Relaxed surfaces of TiAlCo3O8 (R-3m)

Miller indices refer to the conventional cell with roughly a = 5.6 Å, c = 13.8 Å. A slab's termination, or an adsorbate's site, needn't be the most stable one. Unless it was free, the lattice is the bulk crystal's, which may come from another functional.

A (10-14) slab (8 Al, 24 Co, 64 O and 8 Ti atoms), relaxed in r2SCAN:
104
Lattice="9.6582 0 0 3.1393 9.1338 0 0 0 25.861" pbc="T T F"
O 0.552 0.585 6.944
O 6.637 8.994 6.957
O 3.956 2.188 7.135
Co 2.304 1.416 7.152
O 5.793 6.183 7.347
Co 7.223 7.318 7.39
Co 4.995 0.732 7.479
O 1.867 3.158 7.465
O 8.747 8.19 7.558
Co 3.415 3.863 7.697
O 8.126 5.968 8.369
Ti 0.131 0.184 8.556
O 6.25 1.31 8.648
O 11.175 8.084 8.624
Ti 6.437 5.211 8.655
O 3.194 5.597 8.651
O 4.931 3.793 8.75
O 1.829 1.062 8.876
Al 9.474 7.085 8.881
Co 7.268 0.203 9.88
O 8.846 1.296 9.934
O 10.456 5.943 9.921
Co 12.046 6.963 9.884
Co 5.653 2.518 9.952
O 7.201 3.622 10.031
O 3.927 8.077 10.016
Co 4.037 4.761 10.074
Al 2.536 1.944 10.196
O 5.567 5.936 10.165
O 8.905 8.218 10.164
O 4.169 1.374 10.261
O 2.478 3.674 10.258
O 11.361 8.261 11.091
O 6.559 1.383 11.195
Co 9.7 0.186 11.283
Al 8.081 2.514 11.319
O 5.004 3.691 11.261
Ti 11.164 4.928 11.281
O 3.204 5.958 11.279
Ti 4.983 0.148 11.413
Co 6.482 4.787 11.376
O 9.651 3.615 11.511
Al 4.767 7.063 11.473
O 1.615 1.306 11.551
O 7.986 5.896 11.572
O 6.4 8.202 11.564
O 8.962 1.35 12.604
O 7.313 3.685 12.647
O 4.022 8.316 12.629
O 5.729 5.93 12.685
Co 2.46 0.215 12.843
Co 10.471 2.508 12.832
Co 8.858 4.772 12.807
Co 7.241 7.043 12.811
O 10.414 5.852 12.923
O 2.329 3.592 12.985
O 8.746 8.22 13.03
O 4.028 1.259 13.084
O 1.648 1.372 14.115
O 9.725 3.667 14.052
O 8.068 5.925 14.098
O 6.444 8.24 14.115
Ti 6.472 4.649 14.246
Co 11.259 4.74 14.244
Al 9.65 7.086 14.2
Ti 9.574 0.369 14.324
Al 3.219 2.512 14.291
Co 4.889 0.207 14.392
O 3.119 5.783 14.378
O 11.198 8.219 14.354
O 4.793 3.563 14.462
O 6.373 1.255 14.565
O 3.934 8.179 15.349
O 5.58 5.82 15.424
O 7.218 3.563 15.503
O 10.467 5.976 15.471
Al 5.549 7.552 15.466
O 2.456 3.688 15.596
Co 12.072 7.045 15.559
O 8.974 8.219 15.647
O 4.128 1.366 15.729
O 8.857 1.364 15.694
Co 4.009 4.788 15.697
Co 7.385 0.184 15.759
Co 5.67 2.506 15.78
Al 8.106 2.65 16.77
O 6.627 7.935 16.776
O 3.034 5.887 16.888
O 6.617 1.368 17.03
O 4.95 3.826 17.008
Ti 10.863 4.914 16.979
O 11.56 8.117 16.984
Ti 4.874 0.112 17.105
O 9.601 3.562 17.277
Co 3.461 7.34 17.942
O 7.297 3.701 18.097
Co 5.909 4.824 18.174
O 4.632 8.573 18.174
Co 8.615 4.859 18.255
O 10.153 5.844 18.284
O 4.867 6.282 18.514
Co 6.136 7.592 18.497
O 7.22 5.959 18.691
O 7.492 8.977 18.715

A (10-11) slab (6 Al, 18 Co, 48 O and 6 Ti atoms), relaxed in r2SCAN with the first 30 atoms held:
78
Lattice="5.5064 0 0 -0.2108 9.6559 0 0 0 28.399" pbc="T T F"
Co 1.324 0.784 11.916
Al 5.401 3.198 11.916
Co 3.972 5.612 11.916
Al 2.542 8.026 11.916
O 1.197 2.314 13.035
O 5.252 4.765 13.035
O 3.845 7.142 13.035
O 2.394 9.593 13.035
O 0.084 0.05 13.116
O 4.099 2.427 13.116
O 2.732 4.878 13.116
O 1.24 7.255 13.116
Ti 2.648 1.568 14.199
Co 5.401 1.568 14.199
Co 3.972 3.982 14.199
Co 2.542 6.396 14.199
Ti 5.296 6.396 14.199
Co 1.113 8.81 14.199
O 1.197 0.709 15.283
O 5.211 3.085 15.283
O 3.845 5.537 15.283
O 2.353 7.913 15.283
O 4.099 0.821 15.364
O 2.691 3.199 15.364
O 1.24 5.649 15.364
O -0.167 8.027 15.364
Co 3.972 2.352 16.483
Al 2.542 4.766 16.483
Co 1.113 7.18 16.483
Al 5.19 9.594 16.483
Co 1.115 4.109 7.477
O 2.429 3.261 8.357
O 3.856 0.801 8.458
O -0.058 3.3 8.491
O 1.237 0.806 8.603
O 1.171 5.57 8.626
O 3.906 5.59 8.611
O 5.196 8.064 8.626
O 2.426 7.986 8.69
Ti 5.155 0.158 9.365
Al 1.007 7.277 9.513
Co 1.236 2.373 9.582
Ti 2.698 4.614 9.624
Co 5.284 4.774 9.612
Co 3.841 7.232 9.582
Co 2.4 9.648 9.57
O 2.49 1.514 10.64
O 5.244 6.38 10.598
O 1.11 3.945 10.69
O 3.734 8.784 10.671
O 0.028 1.63 10.831
O 2.598 6.437 10.803
O 1.214 8.786 10.819
O 4.07 4.045 10.862
O 5.303 1.527 17.536
O 1.006 8.717 17.549
O 3.895 3.996 17.645
O 2.499 6.283 17.579
O 1.341 4.017 17.736
O 3.927 8.925 17.721
O 2.789 1.683 17.785
O 5.334 6.422 17.779
Ti 0.061 2.919 18.843
Co 2.668 3.181 18.843
Co 1.197 5.634 18.77
Al 3.997 5.69 18.85
Co 5.245 8.103 18.823
Co 4.088 0.799 18.851
Ti 2.429 8.318 19.026
O 3.856 7.239 19.721
O 5.198 9.627 19.716
O 4.08 2.427 19.811
O 5.37 4.759 19.777
O 2.613 4.864 19.801
O 1.106 7.21 19.783
O 2.768 0.107 19.934
O 1.379 2.641 20.128
Co 1.252 4.241 20.943

A (01-15) slab (5 Al, 15 Co, 40 O and 5 Ti atoms), relaxed in r2SCAN with the first 22 atoms held:
65
Lattice="5.6107 0 0 2.8054 9.2418 0 0 0 26.4054" pbc="T T F"
Al 2.805 8.928 11.541
Co 5.611 8.928 11.541
O 1.424 0.894 12.032
O 4.187 0.894 12.032
O 5.611 5.623 12.203
O 2.805 5.635 12.275
Ti 2.805 2.178 12.712
Co 4.208 6.799 12.712
Co 7.013 6.799 12.712
O 5.611 7.963 13.148
O 2.805 7.975 13.221
O 1.424 3.462 13.391
O 4.187 3.462 13.391
Co 2.805 4.67 13.882
Al 5.611 4.67 13.882
O 4.187 5.878 14.373
O 7.035 5.878 14.373
O 2.805 1.365 14.544
O 5.611 1.377 14.616
Co 1.403 2.541 15.053
Co 4.208 2.541 15.053
Ti 2.805 7.162 15.053
O 5.611 0.726 6.631
O 2.805 4.825 7.546
O 5.611 4.907 7.514
Co 4.167 5.998 7.977
Co 7.055 5.998 7.977
Ti 5.611 1.435 8.069
O 2.805 7.089 8.216
O 5.611 7.146 8.575
O 1.404 2.704 8.683
O 4.207 2.704 8.683
Al 2.805 3.909 9.134
Co 5.611 3.921 9.154
O 4.244 5.141 9.615
O 6.978 5.141 9.615
O 2.805 0.646 9.925
O 5.611 0.598 9.888
Ti 5.61 6.545 10.268
Co 1.404 1.809 10.367
Co 4.207 1.809 10.366
O 5.611 2.98 10.774
O 2.806 2.99 10.872
O 4.221 7.723 11.052
O 7 7.722 11.052
O 2.796 3.72 15.547
O 5.603 3.749 15.552
O 4.204 8.419 15.733
O 7.059 8.423 15.758
Co 5.637 0.384 16.232
Al 2.817 0.367 16.287
O 1.36 1.614 16.716
O 4.239 1.609 16.733
O 2.892 6.289 16.77
O 5.665 6.323 17.006
Ti 5.496 3.048 17.287
Co 4.315 7.501 17.442
Co 7.095 7.472 17.435
O 2.886 8.616 17.85
Al 2.65 4.956 17.93
O 5.678 8.643 17.871
O 1.267 3.854 18.216
O 4.218 4.165 18.171
Co 5.728 5.339 18.489
O 7.283 6.221 18.898

A (01-12) slab (3 Al, 9 Co, 24 O and 3 Ti atoms), relaxed in r2SCAN with the first 13 atoms held:
39
Lattice="5.5064 0 0 0 5.6107 0 0 0 24.6922" pbc="T T F"
O 5.252 0 11.34
O 5.211 2.805 11.279
Co 3.972 1.403 11.379
O 2.691 2.805 11.418
Co 3.972 4.208 11.379
O 2.732 0 11.479
Co 2.542 0 13.344
Ti 5.296 0 13.344
O 3.845 1.381 13.274
Al 2.542 2.805 13.344
O 3.845 4.229 13.274
O 1.24 1.381 13.413
O 1.24 4.229 13.413
O 2.313 0 7.148
Co 1.234 1.358 7.433
Co 1.234 4.252 7.433
O 0.052 2.805 7.506
O 2.531 2.805 7.452
O 5.496 0 7.553
Ti 2.696 2.805 9.227
O 1.167 1.436 9.286
O 1.167 4.175 9.286
Al 5.363 0 9.374
Co 5.378 2.805 9.398
O 4.079 1.417 9.498
O 4.079 4.194 9.498
O 2.362 0 15.245
O 2.434 2.805 15.271
O 5.344 0 15.36
Co 1.13 1.402 15.351
Co 1.13 4.208 15.351
O 5.404 2.805 15.455
Al 5.021 0 17.137
Ti 2.646 2.805 17.125
O 1.003 1.435 17.289
Co 5.209 2.805 17.333
O 1.003 4.176 17.289
O 3.934 1.437 17.534
O 3.934 4.174 17.534
